Relaxed structures: Pmn21 Cu2CdSiSe4(010) on I4/mmm Ca4P2O(101)

2 cells of Cu2CdSiSe4(010) on 3 of Ca4P2O(101), with [10-1] along [1-3-1]; the film is strained by +2.6% and −2.0% in the plane and +0.1% along its normal. The learned potential PET-MAD placed the film on the substrate, for up to three pairs of terminations. DFT then relaxed up to 6 Å on each side of the interface, with the rest of the substrate held and the rest of the film rigid, and the same atoms of each slab alone.

The interface (60 Ca, 16 Cd, 32 Cu, 15 O, 30 P, 64 Se and 16 Si atoms), relaxed in r2SCAN+rVV10:
233
Lattice="-6.7244 -7.8317 0 6.7244 -7.8317 0 0 0 60.48" pbc="T T F"
Ca -2.247 -9.398 6.628
Ca 2.236 -9.398 6.628
Ca -0.006 -1.566 6.628
O -4.489 -8.831 6.729
O -0.006 -8.831 6.729
O 4.477 -8.831 6.729
Ca -4.49 -6.866 7.846
Ca -0.007 -6.866 7.846
Ca 4.476 -6.866 7.846
P -2.242 -11.869 8.332
P 2.241 -11.869 8.332
P -0.001 -4.037 8.332
Ca -4.484 -10.081 8.682
Ca -0.001 -10.081 8.682
Ca 4.482 -10.081 8.682
P -2.247 -7.919 9.393
P 2.236 -7.919 9.393
P -0.005 -0.087 9.393
Ca 0.001 -12.978 10.259
Ca -2.241 -5.147 10.259
Ca 2.242 -5.147 10.259
Ca -2.241 -10.484 10.936
O 0 -10.476 10.935
Ca 2.241 -10.484 10.936
Ca 0 -2.652 10.936
O -2.241 -2.644 10.935
O 2.241 -2.644 10.935
Ca -4.483 -8.04 11.666
Ca 0 -8.04 11.666
Ca 4.483 -8.04 11.666
P -4.483 -5.297 12.486
P 0 -5.297 12.486
P 4.483 -5.297 12.486
Ca 0 -11.173 13.07
Ca -2.241 -3.341 13.07
Ca 2.241 -3.341 13.07
P -2.241 -9.217 13.654
P 2.242 -9.217 13.654
P 0 -1.385 13.654
Ca 0 -14.306 14.473
Ca -2.241 -6.474 14.473
Ca 2.242 -6.474 14.473
Ca -2.241 -11.814 15.217
O 0 -11.814 15.217
Ca 2.242 -11.814 15.217
O -2.241 -3.983 15.217
Ca 0 -3.983 15.217
O 2.241 -3.983 15.217
Ca -4.483 -9.323 15.962
Ca 0 -9.323 15.962
Ca 4.483 -9.323 15.962
P -4.483 -6.58 16.781
P 0 -6.58 16.781
P 4.483 -6.58 16.781
Ca 0 -12.456 17.365
Ca -2.241 -4.624 17.365
Ca 2.241 -4.624 17.365
P -2.241 -10.5 17.949
P 2.242 -10.5 17.949
P 0 -2.668 17.949
Ca 0 -15.589 18.769
Ca -2.241 -7.757 18.769
Ca 2.242 -7.757 18.769
O 0 -13.097 19.513
Ca -4.483 -5.266 19.513
O -2.241 -5.266 19.513
Ca 0 -5.266 19.513
O 2.241 -5.266 19.513
Ca 4.483 -5.266 19.513
Ca 0 -10.606 20.257
Ca -2.241 -2.774 20.257
Ca 2.241 -2.774 20.257
P -4.483 -7.863 21.076
P 0 -7.863 21.076
P 4.483 -7.863 21.076
Ca 0 -13.739 21.661
Ca -2.241 -5.907 21.661
Ca 2.242 -5.907 21.661
P -2.239 -11.755 22.201
P 2.239 -11.75 22.212
P -0.001 -3.911 22.197
Ca -2.229 -8.98 23.12
Ca 2.217 -8.972 23.122
Ca 0.008 -1.136 23.066
O 0.01 -14.395 23.828
Ca -4.471 -6.59 23.775
O -2.243 -6.563 23.832
Ca -0.006 -6.557 23.799
Ca 4.478 -6.591 23.774
O 2.233 -6.478 23.884
Ca 0.004 -11.811 24.343
Ca -2.246 -3.981 24.372
Ca 2.24 -3.974 24.373
P -4.434 -9.073 25.338
P -0.02 -9.073 25.308
P 4.432 -9.046 25.323
Ca 0.043 -14.746 26.089
P -2.188 -12.84 26.112
Ca -2.236 -6.946 26.111
P 2.297 -12.852 26.177
Ca 2.227 -6.848 26.183
P -0.09 -4.993 26.179
Ca -0.042 -2.277 26.807
Ca 2.2 -10.177 26.89
Ca -2.167 -10.249 27.036
Cu -1.905 -13.207 28.19
Cu -0.763 -5.02 28.291
Cd 2.024 -13.174 28.671
Se 0.846 -7.508 28.906
Se -6.243 -7.618 28.98
Se 0.422 -11.019 29.142
Se 1.214 -3.355 29.056
Cu -1.44 -7.19 29.472
Se 3.832 -9.487 29.691
Cu 4.912 -7.415 29.68
Se -2.743 -9.119 29.76
Si 1.567 -9.345 30.126
Si -5.045 -9.248 30.105
Se -2.327 -5.112 30.134
Se 4.274 -5.23 30.405
Cd 1.693 -5.568 30.462
Cd 5.09 -9.226 32.131
Cd -1.587 -9.231 32.203
Se 0.73 -13.132 32.322
Se 1.069 -9.212 32.338
Se 1.056 -1.32 32.29
Si -1.699 -5.3 32.387
Si -1.507 -13.14 32.52
Se 0.577 -5.257 32.756
Cu 1.766 -11.289 33.423
Cu 1.8 -7.218 33.416
Cu -4.945 -7.12 33.437
Cu 1.793 -3.276 33.419
Se -2.537 -11.335 33.53
Se -2.533 -7.101 33.536
Se 4.191 -7.101 33.536
Se -2.537 -3.503 33.53
Se 0.826 -11.017 35.643
Se -5.896 -7.419 35.643
Se 0.828 -7.419 35.643
Se 0.826 -3.186 35.643
Cu -1.584 -11.199 35.763
Cu -1.581 -7.237 35.769
Cu 5.144 -7.237 35.769
Cu -1.584 -3.368 35.763
Se -2.712 -9.219 36.574
Se 4.012 -9.219 36.574
Si -5.019 -9.218 36.769
Si 1.706 -9.218 36.769
Cd 1.753 -13.133 36.976
Se -2.299 -5.302 36.985
Cd 1.753 -5.301 36.976
Se 4.426 -5.302 36.985
Cd -1.609 -9.217 38.982
Se 1.064 -9.216 38.973
Cd 5.116 -9.217 38.982
Se 1.064 -1.384 38.973
Si -1.657 -13.134 39.19
Si -1.657 -5.302 39.19
Se 0.65 -13.135 39.384
Se 0.65 -5.304 39.384
Cu 1.776 -11.154 40.189
Cu -4.94 -7.281 40.194
Cu 1.785 -7.281 40.194
Cu 1.776 -3.322 40.189
Se -2.537 -11.335 40.312
Se -2.533 -7.101 40.317
Se 4.191 -7.101 40.317
Se -2.537 -3.503 40.312
Se 0.826 -11.017 42.425
Se -5.896 -7.419 42.425
Se 0.828 -7.419 42.425
Se 0.826 -3.186 42.425
Cu -1.584 -11.199 42.545
Cu -1.584 -3.368 42.545
Cu -1.581 -7.237 42.551
Cu 5.144 -7.237 42.551
Se -2.712 -9.219 43.356
Se 4.012 -9.219 43.356
Si -5.019 -9.218 43.551
Si 1.706 -9.218 43.551
Cd 1.753 -13.133 43.758
Se -2.299 -5.302 43.767
Cd 1.753 -5.301 43.758
Se 4.426 -5.302 43.767
Cd -1.609 -9.217 45.764
Se 1.064 -9.216 45.755
Cd 5.116 -9.217 45.764
Se 1.064 -1.384 45.755
Si -1.657 -13.134 45.972
Si -1.657 -5.302 45.972
Se 0.65 -13.135 46.166
Se 0.65 -5.304 46.166
Cu 1.776 -11.154 46.971
Cu -4.94 -7.281 46.976
Cu 1.785 -7.281 46.976
Cu 1.776 -3.322 46.971
Se -2.537 -11.335 47.094
Se -2.533 -7.101 47.099
Se 4.191 -7.101 47.099
Se -2.537 -3.503 47.094
Se 0.826 -11.017 49.207
Se -5.896 -7.419 49.207
Se 0.828 -7.419 49.207
Se 0.826 -3.186 49.207
Cu -1.584 -11.199 49.327
Cu -1.581 -7.237 49.333
Cu 5.144 -7.237 49.333
Cu -1.584 -3.368 49.327
Se -2.72 -9.219 50.081
Se 4.005 -9.219 50.081
Si -5.015 -9.218 50.293
Si 1.709 -9.218 50.293
Se -2.295 -5.3 50.542
Se 4.429 -5.3 50.542
Cd 1.74 -13.133 50.622
Cd 1.74 -5.302 50.622
Cd -1.704 -9.21 52.522
Se 1.014 -9.222 52.471
Cd 5.02 -9.21 52.522
Se 1.014 -1.39 52.471
Si -1.677 -13.129 52.769
Si -1.677 -5.298 52.769
Se 0.641 -13.136 53.113
Cu 2.045 -11.245 53.081
Cu -4.674 -7.199 53.082
Cu 2.05 -7.199 53.082
Se 0.641 -5.305 53.113
Cu 2.045 -3.413 53.081
Se -2.501 -11.332 53.896
Se -2.498 -7.094 53.904
Se 4.226 -7.094 53.904
Se -2.501 -3.5 53.896

The strained slab of Pmn21 Cu2CdSiSe4(010) alone (16 Cd, 32 Cu, 64 Se and 16 Si atoms), relaxed in r2SCAN+rVV10:
128
Lattice="-6.7244 -7.8317 0 6.7244 -7.8317 0 0 0 38.4" pbc="T T F"
Se 0.855 -10.997 6.668
Se -5.869 -7.386 6.669
Se 0.854 -7.387 6.67
Se 0.856 -3.165 6.667
Cu -1.332 -11.08 7.474
Se -2.731 -9.195 7.46
Se 3.994 -9.195 7.459
Cu -1.333 -7.312 7.476
Cu 5.392 -7.312 7.474
Cu -1.332 -3.248 7.471
Si -5.06 -9.192 7.801
Si 1.664 -9.192 7.802
Cd 1.657 -13.107 8.053
Se -2.356 -5.279 8.083
Cd 1.656 -5.275 8.052
Se 4.368 -5.28 8.083
Cd -1.624 -9.191 9.945
Cd 5.1 -9.192 9.945
Se 1.068 -9.192 10.027
Se 1.067 -1.361 10.027
Si -1.658 -13.109 10.268
Si -1.657 -5.277 10.268
Se 0.637 -13.11 10.483
Se 0.637 -5.278 10.483
Cu 1.783 -11.128 11.24
Cu -4.937 -7.26 11.242
Cu 1.787 -7.259 11.242
Cu 1.783 -3.296 11.241
Se -2.539 -11.31 11.361
Se -2.536 -7.076 11.366
Se 4.189 -7.076 11.366
Se -2.539 -3.478 11.361
Se 0.824 -10.992 13.473
Se -5.899 -7.394 13.474
Se 0.826 -7.394 13.474
Se 0.824 -3.161 13.473
Cu -1.586 -11.174 13.594
Cu -1.583 -7.212 13.6
Cu 5.141 -7.212 13.6
Cu -1.586 -3.343 13.594
Se -2.714 -9.194 14.405
Se 4.01 -9.194 14.405
Si -5.021 -9.193 14.599
Si 1.703 -9.193 14.599
Cd 1.751 -13.108 14.807
Se -2.301 -5.277 14.816
Cd 1.751 -5.276 14.807
Se 4.424 -5.277 14.816
Cd -1.611 -9.192 16.813
Se 1.062 -9.191 16.804
Cd 5.114 -9.192 16.813
Se 1.062 -1.359 16.804
Si -1.659 -13.109 17.02
Si -1.659 -5.277 17.02
Se 0.647 -13.11 17.214
Se 0.647 -5.279 17.214
Cu 1.774 -11.129 18.02
Cu -4.942 -7.256 18.024
Cu 1.782 -7.256 18.024
Cu 1.774 -3.297 18.02
Se -2.539 -11.31 18.143
Se -2.536 -7.076 18.148
Se 4.189 -7.076 18.148
Se -2.539 -3.478 18.143
Se 0.824 -10.992 20.256
Se -5.899 -7.394 20.256
Se 0.826 -7.394 20.256
Se 0.824 -3.161 20.256
Cu -1.586 -11.174 20.375
Cu -1.583 -7.212 20.382
Cu 5.141 -7.212 20.382
Cu -1.586 -3.343 20.375
Se -2.714 -9.194 21.187
Se 4.01 -9.194 21.187
Si -5.021 -9.193 21.381
Si 1.703 -9.193 21.381
Cd 1.751 -13.108 21.589
Se -2.301 -5.277 21.598
Cd 1.751 -5.276 21.589
Se 4.424 -5.277 21.598
Cd -1.611 -9.192 23.595
Se 1.062 -9.191 23.586
Cd 5.114 -9.192 23.595
Se 1.062 -1.359 23.586
Si -1.659 -13.109 23.802
Si -1.659 -5.277 23.802
Se 0.647 -13.11 23.996
Se 0.647 -5.279 23.996
Cu 1.774 -11.129 24.802
Cu -4.942 -7.256 24.806
Cu 1.782 -7.256 24.806
Cu 1.774 -3.297 24.802
Se -2.539 -11.31 24.925
Se -2.536 -7.076 24.93
Se 4.189 -7.076 24.93
Se -2.539 -3.478 24.925
Se 0.824 -10.992 27.037
Se -5.899 -7.394 27.038
Se 0.826 -7.394 27.038
Se 0.824 -3.161 27.037
Cu -1.586 -11.174 27.157
Cu -1.583 -7.212 27.164
Cu 5.141 -7.212 27.164
Cu -1.586 -3.343 27.157
Se -2.722 -9.194 27.911
Se 4.002 -9.194 27.911
Si -5.017 -9.193 28.124
Si 1.707 -9.193 28.124
Se -2.297 -5.275 28.373
Se 4.427 -5.275 28.373
Cd 1.738 -13.108 28.453
Cd 1.738 -5.277 28.453
Se 1.012 -9.197 30.301
Se 1.012 -1.365 30.301
Cd -1.706 -9.185 30.352
Cd 5.018 -9.185 30.352
Si -1.68 -13.104 30.599
Si -1.68 -5.273 30.599
Se 0.639 -13.111 30.944
Cu 2.043 -11.22 30.911
Cu -4.676 -7.174 30.913
Cu 2.048 -7.174 30.913
Se 0.639 -5.28 30.944
Cu 2.043 -3.388 30.911
Se -2.503 -11.307 31.727
Se -2.5 -7.069 31.735
Se 4.224 -7.069 31.735
Se -2.503 -3.475 31.727

The interface (60 Ca, 16 Cd, 32 Cu, 15 O, 30 P, 64 Se and 16 Si atoms), relaxed in r2SCAN+rVV10:
233
Lattice="-6.7244 -7.8317 0 6.7244 -7.8317 0 0 0 60.48" pbc="T T F"
Ca -4.494 -6.786 6.676
Ca -0.011 -6.786 6.676
Ca 4.471 -6.786 6.676
P -2.24 -12.042 7.221
P 2.242 -12.042 7.221
P 0.001 -4.21 7.221
Ca -4.482 -10.269 7.264
Ca 0.001 -10.269 7.264
Ca 4.484 -10.269 7.264
P -2.253 -8.018 7.98
P 2.23 -8.018 7.98
P -0.011 -0.186 7.98
Ca -0.002 -13.083 9.057
Ca -2.243 -5.252 9.057
Ca 2.24 -5.252 9.057
Ca -2.241 -10.553 9.609
Ca 2.242 -10.553 9.609
O 0 -10.5 9.585
O -2.242 -2.668 9.585
Ca 0 -2.721 9.609
O 2.241 -2.668 9.585
Ca -4.481 -8.144 10.336
Ca 0.002 -8.144 10.336
Ca 4.484 -8.144 10.336
P -4.484 -5.361 11.244
P -0.001 -5.361 11.244
P 4.481 -5.361 11.244
Ca 0 -11.173 11.758
Ca -2.241 -3.341 11.758
Ca 2.241 -3.341 11.758
P -2.241 -9.217 12.342
P 2.242 -9.217 12.342
P 0 -1.385 12.342
Ca 0 -14.306 13.161
Ca -2.241 -6.474 13.161
Ca 2.242 -6.474 13.161
Ca -2.241 -11.814 13.905
O 0 -11.814 13.905
Ca 2.242 -11.814 13.905
O -2.241 -3.983 13.905
Ca 0 -3.983 13.905
O 2.241 -3.983 13.905
Ca -4.483 -9.323 14.65
Ca 0 -9.323 14.65
Ca 4.483 -9.323 14.65
P -4.483 -6.58 15.469
P 0 -6.58 15.469
P 4.483 -6.58 15.469
Ca 0 -12.456 16.053
Ca -2.241 -4.624 16.053
Ca 2.241 -4.624 16.053
P -2.241 -10.5 16.637
P 2.242 -10.5 16.637
P 0 -2.668 16.637
Ca 0 -15.589 17.457
Ca -2.241 -7.757 17.457
Ca 2.242 -7.757 17.457
O 0 -13.097 18.201
Ca -4.483 -5.266 18.201
O -2.241 -5.266 18.201
Ca 0 -5.266 18.201
O 2.241 -5.266 18.201
Ca 4.483 -5.266 18.201
Ca 0 -10.606 18.945
Ca -2.241 -2.774 18.945
Ca 2.241 -2.774 18.945
P -4.483 -7.863 19.764
P 0 -7.863 19.764
P 4.483 -7.863 19.764
Ca 0 -13.739 20.349
Ca -2.241 -5.907 20.349
Ca 2.242 -5.907 20.349
P -2.241 -11.783 20.933
P 2.242 -11.783 20.933
P 0 -3.952 20.933
Ca -2.267 -8.989 21.762
Ca 2.241 -8.991 21.756
Ca 0.025 -1.158 21.77
O 0.001 -14.435 22.477
O -2.24 -6.601 22.476
Ca 0.003 -6.564 22.503
O 2.238 -6.636 22.503
Ca 4.479 -6.566 22.503
Ca -4.481 -6.532 22.485
Ca -0.043 -11.875 23.163
Ca 2.237 -4.056 23.196
Ca -2.199 -4.037 23.165
P -4.495 -9.116 24.054
P 0.002 -9.114 24.105
P 4.484 -9.114 24.101
Ca 0.039 -14.803 24.719
Ca -2.262 -6.958 24.72
Ca 2.231 -7.006 24.763
P -2.266 -12.989 25.03
P 2.244 -12.983 25.052
P 0.025 -5.163 25.072
Ca 2.244 -10.246 25.586
Ca -2.276 -10.162 25.668
Ca 0.009 -2.334 25.738
O -2.297 -8.087 26.668
O 0.058 -0.268 26.701
Ca -0.083 -7.615 26.834
Ca 4.576 -7.609 26.757
O 2.225 -8.306 26.87
Ca -4.486 -7.51 26.862
Cu 2.386 -9.296 28.521
Se 4.822 -9.902 28.784
Se -1.653 -9.828 28.844
Se -1.728 -5.636 28.786
Se -1.723 -13.408 28.951
Se 1.401 -3.685 29.446
Cu -3.963 -5.509 29.518
Se 1.494 -11.384 29.598
Cu -3.881 -9.659 29.566
Cu 2.754 -5.574 29.606
Si -0.922 -3.799 29.884
Si -0.799 -11.607 30.002
Cd 5.843 -7.825 30.101
Se -4.906 -7.609 30.176
Se 1.792 -7.636 30.21
Cd -0.899 -7.667 30.286
Cd 2.551 -3.744 31.991
Cd 2.577 -11.549 32.061
Se -1.458 -3.745 32.125
Se -1.462 -11.585 32.2
Si 2.531 -7.654 32.373
Si -4.196 -7.648 32.39
Se 4.832 -7.672 32.554
Se -1.913 -7.659 32.668
Cu -0.749 -13.547 33.362
Cu -0.728 -9.647 33.362
Cu -0.738 -5.662 33.355
Cu -0.742 -1.802 33.35
Se 1.657 -13.683 33.473
Se -5.063 -9.449 33.478
Se 1.661 -9.449 33.478
Se 1.657 -5.851 33.473
Se -1.704 -13.366 35.585
Se -1.702 -9.767 35.586
Se 5.023 -9.767 35.586
Se -1.704 -5.534 35.585
Cu -4.111 -9.586 35.712
Cu 2.614 -9.586 35.712
Cu -4.113 -5.716 35.705
Cu 2.611 -5.716 35.705
Se 1.483 -11.567 36.516
Se 1.483 -3.736 36.516
Si -0.824 -11.567 36.711
Si -0.824 -3.735 36.711
Se -4.828 -7.651 36.927
Se 1.896 -7.651 36.927
Cd -0.776 -7.65 36.919
Cd 5.948 -7.65 36.919
Se -1.466 -11.564 38.916
Cd 2.586 -11.565 38.925
Se -1.466 -3.733 38.916
Cd 2.586 -3.734 38.925
Si -4.187 -7.651 39.132
Si 2.538 -7.651 39.132
Se -1.88 -7.652 39.326
Se 4.844 -7.652 39.326
Cu -0.754 -13.502 40.131
Cu -0.745 -9.63 40.136
Cu -0.754 -5.671 40.131
Cu -0.745 -1.798 40.136
Se 1.657 -13.683 40.255
Se -5.063 -9.449 40.26
Se 1.661 -9.449 40.26
Se 1.657 -5.851 40.255
Se -1.704 -13.366 42.367
Se -1.702 -9.767 42.368
Se 5.023 -9.767 42.368
Se -1.704 -5.534 42.367
Cu -4.111 -9.586 42.494
Cu 2.614 -9.586 42.494
Cu -4.113 -5.716 42.487
Cu 2.611 -5.716 42.487
Se 1.483 -11.567 43.298
Se 1.483 -3.736 43.298
Si -0.824 -11.567 43.493
Si -0.824 -3.735 43.493
Se -4.828 -7.651 43.709
Se 1.896 -7.651 43.709
Cd -0.776 -7.65 43.7
Cd 5.948 -7.65 43.7
Se -1.466 -11.564 45.697
Cd 2.586 -11.565 45.707
Se -1.466 -3.733 45.697
Cd 2.586 -3.734 45.707
Si -4.187 -7.651 45.914
Si 2.538 -7.651 45.914
Se -1.88 -7.652 46.108
Se 4.844 -7.652 46.108
Cu -0.754 -13.502 46.913
Cu -0.745 -9.63 46.918
Cu -0.754 -5.671 46.913
Cu -0.745 -1.798 46.918
Se 1.657 -13.683 47.037
Se -5.063 -9.449 47.042
Se 1.661 -9.449 47.042
Se 1.657 -5.851 47.037
Se -1.704 -13.366 49.149
Se -1.702 -9.767 49.15
Se 5.023 -9.767 49.15
Se -1.704 -5.534 49.149
Cu -4.111 -9.586 49.276
Cu 2.614 -9.586 49.276
Cu -4.113 -5.716 49.269
Cu 2.611 -5.716 49.269
Se 1.475 -11.567 50.023
Se 1.475 -3.735 50.023
Si -0.82 -11.566 50.236
Si -0.82 -3.734 50.236
Se -4.825 -7.649 50.485
Se 1.9 -7.649 50.485
Cd -0.789 -7.65 50.565
Cd 5.935 -7.65 50.565
Se -1.515 -11.57 52.413
Se -1.515 -3.739 52.413
Cd 2.491 -11.558 52.464
Cd 2.491 -3.727 52.464
Si -4.207 -7.646 52.711
Si 2.517 -7.646 52.711
Cu -0.485 -13.593 53.023
Cu -0.479 -9.548 53.025
Cu -0.485 -5.762 53.023
Cu -0.479 -1.716 53.025
Se -1.889 -7.653 53.056
Se 4.836 -7.653 53.056
Se 1.694 -13.68 53.838
Se -5.028 -9.442 53.847
Se 1.696 -9.442 53.847
Se 1.694 -5.848 53.838
